Relaxed structures: Ni2AgS4

Biaxial strain was applied to Ni2AgS4 in the (001) plane. Positive strain is tensile. Indices refer to the conventional cell of the ordered crystal (P2/m). The atoms and the rest of the lattice relaxed, so that the only stress is the imposed one.

Ni2AgS4 (P2/m), -0.8% biaxial strain in the (001) plane, relaxed in r2SCAN (VASP):
{"group": "P2/m", "cell": {"a": 5.947, "b": 6.903, "c": 6.464, "beta": 116.7}, "sites": [["Ag", "2m", 0.2134, 0, 0.4025], ["Ni", "1b", 0, 0.5, 0], ["Ni", "1h", 0.5, 0.5, 0.5], ["Ni", "2j", 0.5, 0.2624, 0], ["S", "2m", 0.2671, 0, 0.8037], ["S", "2n", 0.2279, 0.5, 0.7961], ["S", "4o", 0.2988, 0.2896, 0.2261]]}

Ni2AgS4 (P2/m), -0.8% biaxial strain in the (001) plane, relaxed in PBEsol (VASP):
{"group": "P2/m", "cell": {"a": 5.904, "b": 6.863, "c": 6.392, "beta": 117.31}, "sites": [["Ag", "2m", 0.2127, 0, 0.3955], ["Ni", "1b", 0, 0.5, 0], ["Ni", "1h", 0.5, 0.5, 0.5], ["Ni", "2j", 0.5, 0.2617, 0], ["S", "2m", 0.2662, 0, 0.7984], ["S", "2n", 0.2276, 0.5, 0.7948], ["S", "4o", 0.3006, 0.2889, 0.2245]]}

Ni2AgS4 (P2/m), -1.6% biaxial strain in the (001) plane, relaxed in r2SCAN (VASP):
{"group": "P2/m", "cell": {"a": 5.9, "b": 6.847, "c": 6.49, "beta": 116.16}, "sites": [["Ag", "2m", 0.2155, 0, 0.4087], ["Ni", "1b", 0, 0.5, 0], ["Ni", "1h", 0.5, 0.5, 0.5], ["Ni", "2j", 0.5, 0.2618, 0], ["S", "2m", 0.2655, 0, 0.8055], ["S", "2n", 0.2285, 0.5, 0.7963], ["S", "4o", 0.2983, 0.2891, 0.2269]]}

Ni2AgS4 (P2/m), -1.6% biaxial strain in the (001) plane, relaxed in PBEsol (VASP):
{"group": "P2/m", "cell": {"a": 5.857, "b": 6.808, "c": 6.402, "beta": 116.34}, "sites": [["Ag", "2m", 0.2131, 0, 0.4012], ["Ni", "1b", 0, 0.5, 0], ["Ni", "1h", 0.5, 0.5, 0.5], ["Ni", "2j", 0.5, 0.2612, 0], ["S", "2m", 0.2658, 0, 0.801], ["S", "2n", 0.2301, 0.5, 0.7944], ["S", "4o", 0.2986, 0.2891, 0.2257]]}

Ni2AgS4 (P2/m), -2.4% biaxial strain in the (001) plane, relaxed in r2SCAN (VASP):
{"group": "P2/m", "cell": {"a": 5.853, "b": 6.791, "c": 6.507, "beta": 115.55}, "sites": [["Ag", "2m", 0.2171, 0, 0.415], ["Ni", "1b", 0, 0.5, 0], ["Ni", "1h", 0.5, 0.5, 0.5], ["Ni", "2j", 0.5, 0.2615, 0], ["S", "2m", 0.2639, 0, 0.8079], ["S", "2n", 0.2293, 0.5, 0.7962], ["S", "4o", 0.2975, 0.2887, 0.2278]]}

Ni2AgS4 (P2/m), -2.4% biaxial strain in the (001) plane, relaxed in PBEsol (VASP):
{"group": "P2/m", "cell": {"a": 5.811, "b": 6.753, "c": 6.411, "beta": 115.45}, "sites": [["Ag", "2m", 0.2134, 0, 0.4071], ["Ni", "1b", 0, 0.5, 0], ["Ni", "1h", 0.5, 0.5, 0.5], ["Ni", "2j", 0.5, 0.2609, 0], ["S", "2m", 0.2652, 0, 0.8039], ["S", "2n", 0.2321, 0.5, 0.7938], ["S", "4o", 0.2968, 0.2892, 0.2269]]}

Ni2AgS4 (P2/m), -2.4% biaxial strain in the (001) plane, other dimensions held, relaxed in r2SCAN (VASP):
{"group": "P2/m", "cell": {"a": 5.856, "b": 6.791, "c": 6.404, "beta": 116.71}, "sites": [["Ag", "2m", 0.2167, 0, 0.4086], ["Ni", "1b", 0, 0.5, 0], ["Ni", "1h", 0.5, 0.5, 0.5], ["Ni", "2j", 0.5, 0.2624, 0], ["S", "2m", 0.2635, 0, 0.8056], ["S", "2n", 0.2242, 0.5, 0.789], ["S", "4o", 0.2983, 0.2875, 0.2256]]}

Ni2AgS4 (P2/m), -2.4% biaxial strain in the (001) plane, other dimensions held, relaxed in PBEsol (VASP):
{"group": "P2/m", "cell": {"a": 5.813, "b": 6.753, "c": 6.304, "beta": 117.0}, "sites": [["Ag", "2m", 0.1838, 0, 0.4004], ["Ni", "1b", 0, 0.5, 0], ["Ni", "1f", 0, 0.5, 0.5], ["Ni", "2j", 0.5, 0.262, 0], ["S", "2m", 0.4638, 0, 0.2013], ["S", "2n", 0.4353, 0.5, 0.2139], ["S", "4o", 0.0778, 0.2865, 0.7766]]}
